Relaxed structures from a DFT study of MoO2Cl2 adsorbed on 4H-SiC(0001), with one H on each top Si atom

They can include metastable forms and reference structures, such as a clean host or a free molecule. Learned potentials proposed many of the starting structures, and made any amorphous part.

A slab (C48Cl2H24MoO2Si48), relaxed in r2SCAN+rVV10 with the first 36 atoms held:
125
Lattice="10.6518 0 0 -5.3259 9.2248 0 0 0 32" pbc="T T F"
H 0 0 5
H 5.326 0 5
H 2.663 1.537 5
H 7.989 1.537 5
H 0 3.075 5
H 5.326 3.075 5
H -2.663 4.612 5
H 2.663 4.612 5
H 0 6.15 5
H 5.326 6.15 5
H -2.663 7.687 5
H 2.663 7.687 5
C 0 0 6.098
C 5.326 0 6.098
C 2.663 1.537 6.098
C 7.989 1.537 6.098
C 0 3.075 6.098
C 5.326 3.075 6.098
C -2.663 4.612 6.098
C 2.663 4.612 6.098
C 0 6.15 6.098
C 5.326 6.15 6.098
C -2.663 7.687 6.098
C 2.663 7.687 6.098
Si 3.551 0 6.729
Si 8.877 0 6.729
Si 0.888 1.537 6.729
Si 6.213 1.537 6.729
Si -1.775 3.075 6.729
Si 3.551 3.075 6.729
Si 0.888 4.612 6.729
Si 6.213 4.612 6.729
Si -1.775 6.15 6.729
Si 3.551 6.15 6.729
Si -4.438 7.687 6.729
Si 0.888 7.687 6.729
C 3.551 0 8.617
C 8.877 0 8.617
C 0.888 1.537 8.617
C 6.214 1.537 8.617
C -1.775 3.075 8.617
C 3.551 3.075 8.617
C 0.888 4.612 8.617
C 6.214 4.612 8.617
C -1.775 6.15 8.617
C 3.551 6.15 8.617
C -4.438 7.687 8.617
C 0.888 7.687 8.617
Si 0 0 9.246
Si 5.326 0 9.246
Si 2.663 1.538 9.246
Si 7.989 1.537 9.246
Si 0 3.075 9.246
Si 5.326 3.075 9.246
Si -2.663 4.612 9.246
Si 2.663 4.612 9.246
Si 0 6.15 9.246
Si 5.326 6.149 9.246
Si -2.663 7.687 9.246
Si 2.663 7.687 9.246
C 0 0 11.129
C 5.326 0 11.129
C 2.663 1.538 11.13
C 7.989 1.537 11.129
C 0 3.075 11.13
C 5.326 3.075 11.13
C -2.663 4.612 11.129
C 2.663 4.612 11.13
C 0 6.15 11.129
C 5.326 6.149 11.129
C -2.663 7.687 11.129
C 2.663 7.687 11.129
Si 1.776 0 11.764
Si 7.101 0 11.764
Si -0.888 1.537 11.763
Si 4.438 1.538 11.765
Si 1.776 3.075 11.765
Si 7.101 3.075 11.764
Si -0.888 4.613 11.763
Si 4.438 4.612 11.765
Si -3.551 6.15 11.764
Si 1.776 6.15 11.764
Si -0.888 7.688 11.763
Si 4.438 7.687 11.763
C 1.776 -0.001 13.654
C 7.101 0 13.656
C -0.888 1.537 13.656
C 4.438 1.538 13.657
C 1.775 3.075 13.66
C 7.101 3.075 13.656
C -0.888 4.613 13.656
C 4.438 4.612 13.657
C -3.551 6.15 13.656
C 1.776 6.15 13.654
C -0.888 7.688 13.655
C 4.438 7.687 13.655
Si 5.326 0 14.273
Si 2.663 1.536 14.277
Si 7.988 1.538 14.272
Si -0.001 3.075 14.267
Si 5.326 3.075 14.275
Si -2.664 4.612 14.273
Si 2.663 4.614 14.277
Si 5.326 6.15 14.273
Si 0.002 6.152 14.27
Si -2.662 7.687 14.273
Si 2.663 7.687 14.273
Si -5.324 9.223 14.271
H 2.662 1.53 15.766
H 7.988 1.539 15.763
H -0.013 3.075 15.76
H 5.327 3.075 15.765
H 2.662 4.62 15.766
H 7.988 4.61 15.763
H 0.006 6.155 15.759
H 5.327 6.152 15.764
H -2.661 7.686 15.764
H 2.664 7.688 15.764
H -5.32 9.22 15.76
H 0.001 9.223 15.764
O 1.802 3.082 17.993
Cl 9.837 1.223 18.428
Cl -0.803 4.956 18.435
Mo 0.369 3.085 18.867
O 0.799 3.081 20.485

A slab (C48Cl2H24MoO2Si48), relaxed in r2SCAN+rVV10 with the first 36 atoms held:
125
Lattice="10.6518 0 0 -5.3259 9.2248 0 0 0 32" pbc="T T F"
H 0 0 5
H 5.326 0 5
H 2.663 1.537 5
H 7.989 1.537 5
H 0 3.075 5
H 5.326 3.075 5
H -2.663 4.612 5
H 2.663 4.612 5
H 0 6.15 5
H 5.326 6.15 5
H -2.663 7.687 5
H 2.663 7.687 5
C 0 0 6.098
C 5.326 0 6.098
C 2.663 1.537 6.098
C 7.989 1.537 6.098
C 0 3.075 6.098
C 5.326 3.075 6.098
C -2.663 4.612 6.098
C 2.663 4.612 6.098
C 0 6.15 6.098
C 5.326 6.15 6.098
C -2.663 7.687 6.098
C 2.663 7.687 6.098
Si 3.551 0 6.729
Si 8.877 0 6.729
Si 0.888 1.537 6.729
Si 6.213 1.537 6.729
Si -1.775 3.075 6.729
Si 3.551 3.075 6.729
Si 0.888 4.612 6.729
Si 6.213 4.612 6.729
Si -1.775 6.15 6.729
Si 3.551 6.15 6.729
Si -4.438 7.687 6.729
Si 0.888 7.687 6.729
C 3.551 0 8.617
C 8.877 0 8.617
C 0.888 1.537 8.617
C 6.214 1.537 8.617
C -1.775 3.075 8.617
C 3.551 3.075 8.617
C 0.888 4.612 8.617
C 6.214 4.612 8.617
C -1.775 6.15 8.617
C 3.551 6.15 8.617
C -4.438 7.687 8.617
C 0.888 7.687 8.617
Si 0 0 9.246
Si 5.326 0 9.246
Si 2.663 1.537 9.246
Si 7.989 1.537 9.246
Si 0 3.075 9.246
Si 5.326 3.075 9.246
Si -2.663 4.612 9.245
Si 2.663 4.612 9.246
Si 0 6.15 9.246
Si 5.326 6.15 9.246
Si -2.663 7.687 9.246
Si 2.663 7.687 9.246
C 0 0 11.129
C 5.326 0 11.13
C 2.663 1.537 11.129
C 7.989 1.537 11.129
C 0 3.075 11.129
C 5.326 3.075 11.129
C -2.663 4.612 11.129
C 2.663 4.612 11.129
C 0 6.15 11.129
C 5.326 6.15 11.129
C -2.663 7.687 11.129
C 2.663 7.687 11.13
Si 1.775 -0.001 11.763
Si 7.101 0 11.765
Si -0.888 1.537 11.763
Si 4.439 1.537 11.764
Si 1.775 3.075 11.763
Si 7.101 3.075 11.764
Si -0.888 4.612 11.763
Si 4.438 4.612 11.763
Si -3.55 6.15 11.764
Si 1.775 6.15 11.764
Si -0.888 7.687 11.765
Si 4.438 7.688 11.764
C 1.775 -0.001 13.655
C 7.101 -0.001 13.657
C -0.888 1.537 13.655
C 4.439 1.537 13.657
C 1.775 3.075 13.655
C 7.101 3.075 13.655
C -0.888 4.613 13.655
C 4.438 4.613 13.656
C -3.55 6.15 13.656
C 1.775 6.149 13.657
C -0.888 7.687 13.657
C 4.438 7.688 13.656
Si 0 0 14.273
Si 5.326 -0.001 14.277
Si 2.663 1.537 14.27
Si 7.988 1.537 14.274
Si -0.001 3.075 14.27
Si 5.326 3.075 14.271
Si -2.663 4.612 14.273
Si 2.663 4.611 14.27
Si -0.001 6.149 14.274
Si 5.326 6.151 14.271
Si -2.663 7.687 14.274
Si 2.663 7.687 14.274
H 0.001 0.002 15.764
H 2.659 1.536 15.76
H 7.989 1.539 15.764
H -0.005 3.076 15.76
H 5.329 3.078 15.761
H 2.663 4.607 15.762
H 7.987 4.612 15.764
H 0 6.147 15.764
H 5.328 6.155 15.761
H -2.664 7.688 15.764
H 2.665 7.685 15.765
H 0.001 9.222 15.766
O 4.43 1.54 17.982
Cl 1.488 2.781 18.45
Cl 4.669 4.725 18.441
Mo 3.694 2.748 18.885
O 3.936 2.358 20.496

A slab (C48Cl2H24MoO2Si48), relaxed in r2SCAN+rVV10 with the first 36 atoms held:
125
Lattice="10.6518 0 0 -5.3259 9.2248 0 0 0 32" pbc="T T F"
H 0 0 5
H 5.326 0 5
H 2.663 1.537 5
H 7.989 1.537 5
H 0 3.075 5
H 5.326 3.075 5
H -2.663 4.612 5
H 2.663 4.612 5
H 0 6.15 5
H 5.326 6.15 5
H -2.663 7.687 5
H 2.663 7.687 5
C 0 0 6.098
C 5.326 0 6.098
C 2.663 1.537 6.098
C 7.989 1.537 6.098
C 0 3.075 6.098
C 5.326 3.075 6.098
C -2.663 4.612 6.098
C 2.663 4.612 6.098
C 0 6.15 6.098
C 5.326 6.15 6.098
C -2.663 7.687 6.098
C 2.663 7.687 6.098
Si 3.551 0 6.729
Si 8.877 0 6.729
Si 0.888 1.537 6.729
Si 6.213 1.537 6.729
Si -1.775 3.075 6.729
Si 3.551 3.075 6.729
Si 0.888 4.612 6.729
Si 6.213 4.612 6.729
Si -1.775 6.15 6.729
Si 3.551 6.15 6.729
Si -4.438 7.687 6.729
Si 0.888 7.687 6.729
C 3.551 0 8.617
C 8.877 0 8.617
C 0.888 1.537 8.617
C 6.214 1.537 8.617
C -1.775 3.075 8.617
C 3.551 3.075 8.617
C 0.888 4.612 8.617
C 6.214 4.612 8.617
C -1.775 6.15 8.617
C 3.551 6.15 8.617
C -4.438 7.687 8.617
C 0.888 7.687 8.617
Si 0 0 9.246
Si 5.326 0 9.246
Si 2.663 1.537 9.246
Si 7.989 1.537 9.246
Si 0 3.075 9.246
Si 5.326 3.075 9.246
Si -2.663 4.612 9.246
Si 2.663 4.612 9.246
Si 0 6.15 9.246
Si 5.326 6.15 9.246
Si -2.663 7.687 9.246
Si 2.663 7.687 9.246
C 0 0 11.13
C 5.326 -0.001 11.129
C 2.663 1.537 11.129
C 7.989 1.537 11.129
C 0 3.075 11.129
C 5.326 3.075 11.129
C -2.663 4.612 11.129
C 2.663 4.612 11.129
C 0.001 6.15 11.129
C 5.326 6.15 11.129
C -2.663 7.687 11.129
C 2.663 7.687 11.129
Si 1.776 0 11.765
Si 7.101 0 11.764
Si -0.887 1.537 11.764
Si 4.438 1.537 11.763
Si 1.776 3.075 11.764
Si 7.101 3.075 11.763
Si -0.887 4.612 11.763
Si 4.439 4.613 11.764
Si -3.551 6.15 11.764
Si 1.776 6.15 11.764
Si -0.888 7.687 11.764
Si 4.438 7.687 11.765
C 1.775 0 13.657
C 7.101 0 13.656
C -0.888 1.538 13.657
C 4.439 1.537 13.655
C 1.776 3.075 13.655
C 7.101 3.075 13.655
C -0.887 4.612 13.655
C 4.439 4.613 13.656
C -3.551 6.15 13.656
C 1.776 6.15 13.657
C -0.888 7.686 13.655
C 4.438 7.688 13.656
Si 0 0 14.274
Si 2.664 1.537 14.273
Si 7.988 1.538 14.27
Si 0.001 3.075 14.271
Si 5.325 3.075 14.27
Si -2.662 4.613 14.27
Si 2.664 4.612 14.274
Si 0 6.149 14.273
Si 5.326 6.15 14.277
Si -2.663 7.686 14.274
Si 2.664 7.688 14.274
Si 0 9.224 14.271
H -0.002 0.002 15.765
H 2.666 1.539 15.764
H 7.986 1.54 15.762
H 0.006 3.075 15.761
H 5.323 3.072 15.76
H -2.658 4.613 15.76
H 2.664 4.61 15.764
H -0.002 6.148 15.764
H 5.324 6.153 15.765
H -2.661 7.686 15.765
H 2.663 7.69 15.764
H -0.002 9.22 15.76
O 6.222 4.614 17.985
Cl -1.546 3.243 18.449
Cl 5.84 1.446 18.461
Mo 6.905 3.379 18.892
O 6.686 3.787 20.502
